Relaxed structures: amorphous As21Ge21Se49Te9

A learned potential made each cell by melting and quenching, and DFT then relaxed it at 0 K.

A cell of the glass, with its volume free (As20Ge20Se47Te9), relaxed in r2SCAN+rVV10:
96
Lattice="14.2032 0 0 0 14.2032 0 0 0 14.2032" pbc="T T T"
Ge 12.008 7.944 0.098
Se 2.615 10.494 0.114
As 13.82 2.819 0.359
As 2.922 6.286 0.471
Ge 13.524 0.284 0.616
Se 3.205 0.313 0.675
Se 5.911 5.396 1.058
Se 11.279 13.953 1.271
Se 9.765 4.945 1.443
Ge 5.778 7.835 1.392
Ge 2.518 12.366 1.474
Se 2.295 4.409 1.769
Se 10.523 8.602 2.041
Se 0.192 12.565 2.038
Se 6.685 0.914 2.095
Se 7.173 9.608 2.26
As 11.103 1.733 2.643
Ge 4.521 0.179 2.656
As 4.567 4.249 2.674
Te 3.395 7.995 2.688
Se 8.951 11.893 2.811
Te 12.698 9.335 3.227
Se 4.068 12.129 3.287
Se 12.348 5.474 3.362
Ge 8.01 13.81 3.621
Se 13.3 1.681 3.798
As 13.889 7.124 4.255
Se 3.526 1.452 4.431
As 4.295 6.112 4.359
Se 6.708 6.362 4.39
Ge 7.325 8.675 4.431
Se 9.715 1.088 4.488
As 0.66 12.564 4.597
Se 1.074 10.308 4.751
Ge 13.079 3.793 4.884
Se 12.43 12.682 4.961
As 9.581 8.285 5.233
Se 6.684 3.212 5.281
Se 6.671 13.406 5.585
Se 1.053 4.239 5.729
As 12.233 10.478 5.738
Ge 5.475 1.247 5.803
As 9.748 10.65 6.009
Se 5.993 9.669 6.123
As 9.792 4.795 6.369
Se 12.977 7.333 6.463
Se 11.727 3.447 6.822
Se 0.669 0.43 7.061
As 8.166 3.041 7.186
Ge 0.442 5.915 7.329
As 6.15 7.503 7.346
Ge 8.662 7.848 7.493
Te 3.603 11.722 7.61
Se 10.849 13.799 7.639
Se 2.575 6.884 7.722
As 4.481 3.755 7.971
Se 4.761 1.328 8.053
Se 9.933 6.039 8.427
As 9.372 10.014 8.46
Ge 13.044 14.036 8.507
Ge 1.72 13.164 8.65
Te 6.822 4.559 8.873
Se 7.664 12.842 9.244
Se 13.953 11.985 9.29
Se 13.969 5.376 9.519
Se 11.429 9.375 9.505
Ge 9.759 13.846 9.749
Te 5.767 8.474 9.786
Ge 3.902 10.283 9.773
Ge 2.05 6.009 9.892
Se 12.937 1.601 10.085
Te 3.577 3.991 10.432
Se 2.539 0.251 10.478
Se 9.26 1.86 10.49
Se 1.756 9.577 10.577
As 7.031 1.174 11.239
Ge 0.511 0.923 11.5
Ge 10.844 10.531 11.528
Ge 7.458 11.984 11.467
Se 11.026 12.914 11.506
As 2.714 7.628 11.603
Te 4.838 11.937 11.633
Se 8.571 9.957 12.077
As 8.681 4.407 12.382
Se 10.393 7.155 12.594
Se 1.222 2.799 12.785
Se 0 13.287 12.9
Te 6.502 3.094 12.995
Se 12.017 3.209 13.042
Se 7.609 13.819 12.988
Se 12.516 10.089 13.119
Te 0.78 7.016 13.357
Se 5.451 8.528 13.382
As 8.652 6.321 13.998
As 9.839 3.055 14.155
Ge 5.092 10.862 14.171

A cell of the glass, with its volume free (As22Ge22Se51Te9), relaxed in r2SCAN+rVV10:
104
Lattice="14.7086 0 0 0 14.7086 0 0 0 14.7086" pbc="T T T"
Se 0.161 1.567 0.017
As 12.972 7.338 0.314
Se 10.598 0.274 0.451
As 14.204 9.525 0.489
Se 7.2 9.816 0.477
Ge 4.975 9.017 0.678
Ge 9.818 4.135 0.787
Ge 3.573 4.774 0.756
Se 3.517 10.89 0.85
As 5.907 5.563 1.28
As 2.087 6.649 1.396
Se 9.201 6.233 1.597
As 1.268 0.157 1.662
Te 7.339 0.405 2.275
Se 3.74 2.907 2.255
Se 5.073 7.458 2.52
Se 9.901 12.143 2.507
Se 10.67 3.108 2.746
As 12.404 6.861 2.728
Se 11.534 9.113 2.833
As 9.903 14.558 2.755
Ge 1.617 2.159 3.058
Se 14.49 3.668 3.13
Ge 4.041 11.418 3.069
Te 13.967 13.921 3.069
Ge 1.102 5.632 3.403
Se 6.391 11.401 3.463
Se 3.371 13.595 3.77
Ge 9.794 5.12 3.865
Se 14.344 7.385 4.085
Te 7.276 3.711 4.421
Se 8.37 8.488 4.507
Se 2.707 10.14 4.563
Ge 10.191 11.652 4.792
Se 2.915 5.403 4.955
As 10.611 9.207 5.046
Se 2.032 1.523 5.332
Ge 6.42 12.773 5.414
Ge 0.264 14.649 5.38
Se 6.065 0.449 5.474
As 8.26 1.495 5.491
Ge 2.927 12.225 5.7
Se 12.208 12.538 5.754
Se 11.736 3.948 5.977
As 11.262 6.114 6.305
Se 8.588 12.485 6.373
Se 5.372 7.973 6.528
Se 13.333 1.174 6.579
Ge 7.731 8.084 6.753
As 6.861 4.621 6.887
Se 1.037 12.96 6.907
Ge 1.885 5.773 7.032
Se 1.094 8.008 7.044
As 11.441 14.459 7.036
Se 4.866 12.072 7.091
Se 0.247 4.133 7.438
Se 8.793 5.988 7.468
As 7.688 2.382 7.768
Se 12.224 6.919 8.437
Se 9.893 2.922 8.513
As 7.926 9.806 8.499
Te 10.516 10.077 8.606
Se 3.521 5.255 8.655
Ge 4.704 7.292 8.728
Ge 13.854 5.366 9.139
Ge 1.255 8.438 9.36
Te 12.361 13.919 9.442
Se 8.519 14.23 9.481
Te 14.483 10.568 9.61
Se 3.525 9.079 9.798
Se 6.431 6.384 10.068
As 8.287 7.975 10.153
Se 5.026 13.904 10.256
Se 12.918 3.716 10.582
Se 0.547 6.569 10.655
Ge 9.176 2.986 10.801
Se 6.799 2.672 11.037
Ge 6.926 0.304 11.096
As 10.752 10.916 11.113
As 10.291 14.025 11.076
Se 1.687 1.093 11.222
Se 9.462 5.234 11.508
As 7.072 9.261 11.834
Se 8.527 11.172 11.925
Ge 3.306 14.203 11.882
As 11.83 5.388 11.959
Se 2.801 11.874 12.006
Se 10.539 1.537 12.092
Ge 0.527 11.125 12.057
Se 11.721 9.095 12.393
Se 13.556 12.457 13.084
Se 2.959 4.096 13.214
Se 0.774 9.051 13.208
Se 7.306 14.111 13.247
Te 4.193 7.73 13.301
Ge 2.139 1.867 13.446
As 6.313 6.288 13.645
As 8.07 8.071 13.767
Se 3.926 0.394 14.001
Te 12.011 3.904 14.126
As 12.262 10.698 14.134
Se 7.943 3.25 14.296
Te 0.247 5.736 14.491
Ge 8.367 0.957 14.703

A cell of the glass, with its volume free (As20Ge20Se47Te9), relaxed in r2SCAN+rVV10:
96
Lattice="14.1746 0 0 0 14.1746 0 0 0 14.1746" pbc="T T T"
Se 11.33 1.038 0.189
Te 4.961 4.643 0.256
Se 6.375 0.112 0.369
Se 8.741 3.804 0.406
Ge 8.06 12.385 0.438
As 9.243 9.244 0.684
Te 6.636 9.893 0.812
As 2.625 3.682 1.054
Se 13.568 5.084 1.232
Se 14.156 12.839 1.576
Ge 6.836 2.912 1.687
As 7.025 6.849 2.019
Ge 0.744 6.891 1.965
Ge 1.937 14.105 1.991
Se 3.512 12.341 2.29
As 9.413 7.437 2.397
Ge 10.872 0.549 2.487
Ge 5.397 13.749 2.48
Se 3.866 9.02 2.745
Se 13.927 8.786 2.973
Se 10.96 12.39 3.101
Se 8.959 1.665 3.366
As 6.223 8.841 3.352
Se 7.313 4.911 3.535
Se 2.174 5.755 3.539
Se 7.148 12.536 3.603
Te 4.598 1.702 3.763
Ge 13.212 13.076 3.752
As 1.953 1.384 4
Te 12.781 1.434 4.126
Se 9.217 8.82 4.384
Ge 3.161 7.671 4.565
As 13.387 5.416 4.681
As 5.235 4.704 4.834
As 7.817 0.235 4.976
Se 11.005 5.383 4.997
Ge 13.879 7.773 5.192
Se 0.332 12.06 5.464
Se 5.199 7.014 5.601
Ge 1.961 13.817 5.83
Ge 10.388 7.433 5.994
Se 4.212 13.069 6.129
As 9.684 13.227 6.085
Se 2.264 4.12 6.343
Se 1.736 8.449 6.28
Se 8.345 3.231 6.465
Te 7.717 11.352 6.527
Se 12.257 8.782 6.612
As 14.088 4.19 6.943
As 6.312 4.309 7.117
Te 5.085 9.443 7.404
Se 1.698 0.753 7.924
Se 5.131 2.39 7.969
Te 8.787 6.953 8.08
Ge 4.411 11.759 8.136
Se 9.201 0.263 8.162
As 13.63 1.573 8.176
Ge 9.227 4.354 8.396
Ge 3.287 3.817 8.457
Se 11.531 3.85 8.607
Se 0.206 5.921 8.569
Se 8.903 10.513 8.641
Se 12.314 12.236 8.592
Se 4.018 6.005 9.087
As 12.088 6.127 9.275
Ge 10.025 12.525 9.267
Se 2.317 11.87 9.602
Se 6.001 12.822 9.555
As 8.127 3.148 10.33
Se 13.505 1.291 10.548
Se 2.068 3.342 10.457
Se 11.445 9.311 10.473
Se 0.912 8.557 10.686
Ge 12.582 13.284 10.701
Se 4.915 9.231 11.045
Ge 2.696 9.988 11.219
Te 2.766 13.923 11.19
Se 7.076 5.12 11.269
As 3.341 5.244 11.288
Se 10.206 2.808 11.488
Ge 5.624 11.498 11.499
Se 10.358 13.057 11.56
Se 12.325 5.763 11.666
Ge 13.352 9.855 11.785
As 5.247 3.744 11.935
Se 14.034 12.077 12.152
Ge 11.242 7.775 12.308
Se 7.84 11.423 12.294
As 4.005 12.588 13.071
Se 9.053 7.488 13.197
As 9.17 1.75 13.417
Se 2.573 10.714 13.464
As 1.133 4.982 13.653
Se 12.633 8.907 13.865
Te 2.062 1.448 13.985
Se 1.989 7.184 14.148

A cell of the glass, with its volume free (As22Ge22Se51Te9), relaxed in r2SCAN+rVV10:
104
Lattice="14.6984 0 0 0 14.6984 0 0 0 14.6984" pbc="T T T"
As 10.203 11.615 0.08
Se 1.28 1.365 0.333
Se 12.319 14.673 0.413
As 10.21 7.161 0.795
As 7.833 6.445 0.97
Se 0.456 12.228 0.957
As 2.544 4.676 1.343
Se 8.355 10.724 1.416
Se 11.875 10.575 1.558
Ge 3.853 13.047 1.675
Se 9.267 2.629 1.799
Se 1.485 8.793 1.859
Se 4.566 10.813 1.943
Se 0.362 5.361 2.089
Ge 10.019 9.215 2.161
Te 5.926 14.536 2.27
Se 11.466 5.948 2.435
Ge 8.005 4.534 2.512
Se 5.82 3.598 2.665
As 1.59 13.5 2.703
Ge 12.452 13.699 2.718
Se 9.937 14.106 2.88
Ge 4.16 5.255 3.204
Ge 2.798 10.091 3.342
Te 5.382 7.567 3.357
As 1.039 7.16 3.56
Te 12.853 1.675 3.665
Te 3.345 1.498 3.772
As 10.077 1.58 3.827
Se 13.754 8.403 4.121
Ge 10.298 6.539 4.42
Se 1.626 11.86 4.427
As 6.967 13.348 4.397
Se 9.69 8.838 4.454
Se 8.459 5.098 4.762
As 1.699 3.129 5.009
Se 3.77 8.663 5.009
As 3.16 5.075 5.484
Se 5.221 12.15 5.458
Se 7.17 0.811 5.574
Ge 5.005 1.712 5.781
Ge 13.138 1.232 6.265
Ge 13.214 7.661 6.29
Se 11.286 6.305 6.551
Te 5.206 4.121 6.724
Se 12.676 3.509 6.788
Te 11.108 14.44 6.842
Se 0.386 0.083 6.912
Ge 1.854 1.946 7.147
Se 0.44 6.572 7.184
Se 12.631 9.724 7.326
Se 3.842 0.682 7.64
As 6.787 7.56 7.638
Se 1.674 10.02 7.598
Ge 5.972 12.603 7.734
Se 8.197 11.066 7.961
Ge 14.221 4.599 8.23
Se 7.978 5.549 8.252
Se 4.725 7.131 8.757
Se 8.022 14.487 8.764
As 14.389 9.738 8.941
Se 4.751 10.832 8.882
As 2.588 11.832 8.932
Se 1.323 3.316 9.062
Ge 10.327 0.191 9.292
As 7.662 9.155 9.387
Se 13.754 12.023 9.401
Te 10.12 8.249 9.495
Se 12.774 5.415 9.947
As 8.291 12.513 10.143
Se 10.938 2.302 10.23
As 9.179 5.944 10.282
Se 10.581 12.927 10.681
Se 7.089 2.905 10.871
Ge 5.336 6.677 11.038
Te 3.384 0.821 11.126
Se 1.434 7.387 11.228
Se 2.206 11.069 11.205
Se 4.178 4.629 11.432
Ge 0.057 11.996 11.535
Ge 14.195 6.131 11.708
Ge 9.222 2.513 11.882
As 12.318 9.303 11.876
As 7.605 6.96 11.96
Ge 5.753 1.332 12.141
Se 14.696 14.298 12.096
Se 4.337 8.539 12.186
As 7.492 14.217 12.207
As 6.051 11.123 12.475
Ge 2.42 5.692 12.619
Te 9.878 9.812 12.796
Se 0.492 4.303 12.871
Se 12.649 7.247 13.127
Se 9.865 4.397 13.21
Se 13.698 10.753 13.263
Se 9.052 0.771 13.468
As 7.562 5.032 13.599
Ge 3.15 0.663 13.717
As 6.113 9.188 13.698
Se 7.177 12.654 13.967
Se 3.543 13.061 14.012
Se 5.031 2.023 14.32
Ge 14.522 14.216 14.482
Se 3.34 6.477 14.668

A cell of the glass, with its volume free (As20Ge20Se47Te9), relaxed in r2SCAN+rVV10:
96
Lattice="14.2937 0 0 0 14.2937 0 0 0 14.2937" pbc="T T T"
Se 12.672 1.871 0.176
Se 0.274 9.369 0.202
Ge 7.173 13.365 0.257
Se 7.857 7.724 0.611
Se 8.091 11.223 0.585
As 8.759 4.076 1.15
Te 12.099 12.334 1.196
Ge 4.466 7.047 1.328
As 9.525 1.527 1.432
Se 1.611 13.877 1.451
Se 2.282 6.227 1.686
As 11.241 6.4 1.672
Se 3.698 2.658 1.777
As 9.741 8.419 1.879
Te 4.634 9.539 2.045
Se 7.445 0.555 2.128
Ge 12.85 1.596 2.521
Se 6.024 5.675 2.544
Ge 13.828 13.634 2.628
Se 9.866 4.91 3.042
Ge 2.737 0.926 3.087
Se 0.005 3.306 3.286
Se 10.672 1.475 3.519
Ge 4.779 3.901 3.482
Se 12.386 9.422 3.476
Te 9.432 12.277 3.863
Se 4.433 13.728 3.875
Se 8.855 8.131 4.108
Te 1.832 8.706 4.584
Ge 10.289 9.964 4.579
As 0.99 1.649 4.714
Se 6.518 2.812 4.689
Ge 13.976 10.29 5.015
Se 3.347 4.926 5.072
Te 0.003 12.833 5.065
As 7.273 11.902 5.291
Ge 5.414 0.859 5.496
Se 13.414 6.349 5.515
Se 5.083 7.905 5.865
As 3.876 9.943 5.872
Ge 2.419 3.041 6.11
Se 7.18 13.977 6.552
As 13.221 4.316 6.831
As 0.72 7.582 6.798
Se 11.188 0.068 6.9
Se 10.503 10.037 6.898
Se 3.812 1.447 7.181
As 8.139 10.382 7.232
Se 13.798 9.626 7.301
Se 7.887 6.796 7.684
Se 10.142 4.221 7.853
Se 3.169 12.388 7.942
Ge 9.67 1.613 8.057
Te 1.168 4.017 8.119
Ge 5.731 7.509 8.168
As 3.039 10 8.251
As 12.474 13.055 8.385
Se 0.044 0.339 8.503
Te 6.999 2.543 8.719
As 12.047 5.459 8.732
Se 8.412 12.031 8.973
Se 5.227 9.601 9.239
Ge 8.227 4.958 9.392
Se 4.919 5.689 9.466
Ge 1.54 13.1 9.552
Se 11.085 8.953 9.785
As 2.802 6.675 10.124
Se 10.328 1.3 10.382
Se 14.164 7.677 10.449
Se 0.25 11.296 10.438
Ge 9.517 10.558 10.461
Se 12.636 4.005 10.586
Te 5.034 2.312 10.725
As 11.887 13.853 10.697
Se 2.125 4.729 11.374
Ge 14.156 5.584 11.478
Se 7.792 9.266 11.495
Ge 12.594 9.52 11.639
Se 2.356 13.84 11.661
Se 10.669 12.061 11.917
Se 9.5 5.725 12.127
Se 3.302 10.073 12.134
Ge 3.148 7.703 12.355
As 0.502 12.505 12.542
Se 8.023 0.228 12.655
Te 6.6 2.364 12.932
Ge 9.185 7.944 12.894
Se 5.086 6.711 13.339
Se 11.255 8.78 13.638
Se 13.819 5.742 13.816
As 2.003 10.975 13.951
As 10.674 4.859 14.063
Ge 1.354 7.28 14.06
As 5.9 10.43 14.131
As 11.081 0.121 14.16
Se 4.929 12.682 14.288

A cell of the glass, with its volume free (As22Ge22Se51Te9), relaxed in r2SCAN+rVV10:
104
Lattice="14.5171 0 0 0 14.5171 0 0 0 14.5171" pbc="T T T"
Ge 14.297 13.452 0.012
Se 2.055 4.153 0.262
Se 11.033 5.137 0.268
Ge 6.691 8.612 0.311
Ge 7.042 12.338 0.4
Se 1.215 0.742 0.662
Ge 8.573 1.199 0.903
Se 5.417 6.612 0.878
Ge 10.03 10.245 0.9
As 9.007 7.969 0.976
As 13.019 8.192 1.263
Se 10.877 1.28 1.524
Se 5.847 10.529 1.478
Se 7.938 3.358 1.73
Ge 10.295 3.542 1.949
Se 0.601 9.165 1.882
Se 14.082 12.402 2.126
Se 7.3 14.069 2.058
Ge 1.52 6.977 2.155
Te 14.222 5.27 2.803
Ge 0.818 14.329 2.811
Se 10.057 11.36 2.98
Se 8.376 7.871 3.281
Se 13.926 1.5 3.643
Se 3.747 3.14 3.568
Se 3.402 6.997 3.569
Se 11.039 4.388 4.01
Se 2.87 13.986 3.969
Ge 9.932 9.398 4.322
Se 11.977 8.207 4.365
Te 6.559 11.797 4.617
Ge 2.903 5.031 4.805
As 2.629 1.609 5.101
Se 8.196 1.591 5.065
As 0.574 4.297 5.147
As 4.855 9.821 5.087
As 12.592 0.446 5.41
Ge 9.479 3.489 5.646
Se 0.758 7.973 5.711
Se 13.811 11.549 5.692
Se 8.319 5.627 6.001
Ge 13.335 9.274 6.056
As 5.7 3.486 6.193
As 13.865 6.11 6.271
Se 9.369 10.037 6.472
Se 3.163 10.858 6.46
As 12.618 2.638 6.621
Se 4.4 1.473 6.786
Se 4.151 5.294 6.795
As 0.092 14.434 6.815
Te 6.204 13.191 6.911
Se 5.945 8.818 7.014
Se 10.33 13.387 7.211
Ge 8.59 0.761 7.444
As 10.467 2.693 7.708
Ge 10.349 8.128 7.83
As 13.644 12.429 7.943
Te 1.589 3.268 8.007
Ge 8.035 5.23 8.306
Se 12.699 8.923 8.281
Ge 4.146 9.712 8.314
As 14.004 1.671 8.434
Se 6.57 3.378 8.469
Te 0.041 5.431 8.708
As 7.208 11.481 8.686
Se 2.521 8.024 8.867
Te 2.517 13.958 8.85
As 1.301 11.653 9.034
Ge 10.206 13.194 9.538
Se 10.006 4.756 9.62
Se 7.191 7.088 9.608
Se 5.207 11.017 10.031
Te 9.385 9.587 10.106
Se 7.952 13.156 10.31
Se 11.142 0.687 10.514
Se 11.286 11.302 10.557
Se 5.441 1.217 10.699
Ge 8.871 6.238 11.165
As 13.28 14.298 11.214
As 2.228 7.774 11.26
Ge 3.471 14.341 11.304
Se 2.144 2.099 11.394
As 0.515 11.124 11.396
Te 14.009 7.632 11.477
Te 12.887 3.679 11.645
Se 4.362 5.052 11.666
Se 10.211 8.039 12.053
Se 2.54 10.005 12.076
As 14.366 1.715 12.447
Se 6.153 8.503 12.474
Se 1.36 12.886 12.83
Ge 6.115 0.713 12.879
Se 7.954 5.021 12.985
Se 8.46 0.996 13.062
Ge 3.481 3.332 13.051
Ge 5.917 6.202 13.092
Se 5.41 12.971 13.319
Se 12.271 13.877 13.392
Se 9.023 11.655 13.778
As 14.109 6.711 13.884
As 13.214 4.327 14.171
As 2.07 6.499 14.315
Se 4.935 2.094 14.45
Se 12.253 10.057 14.449
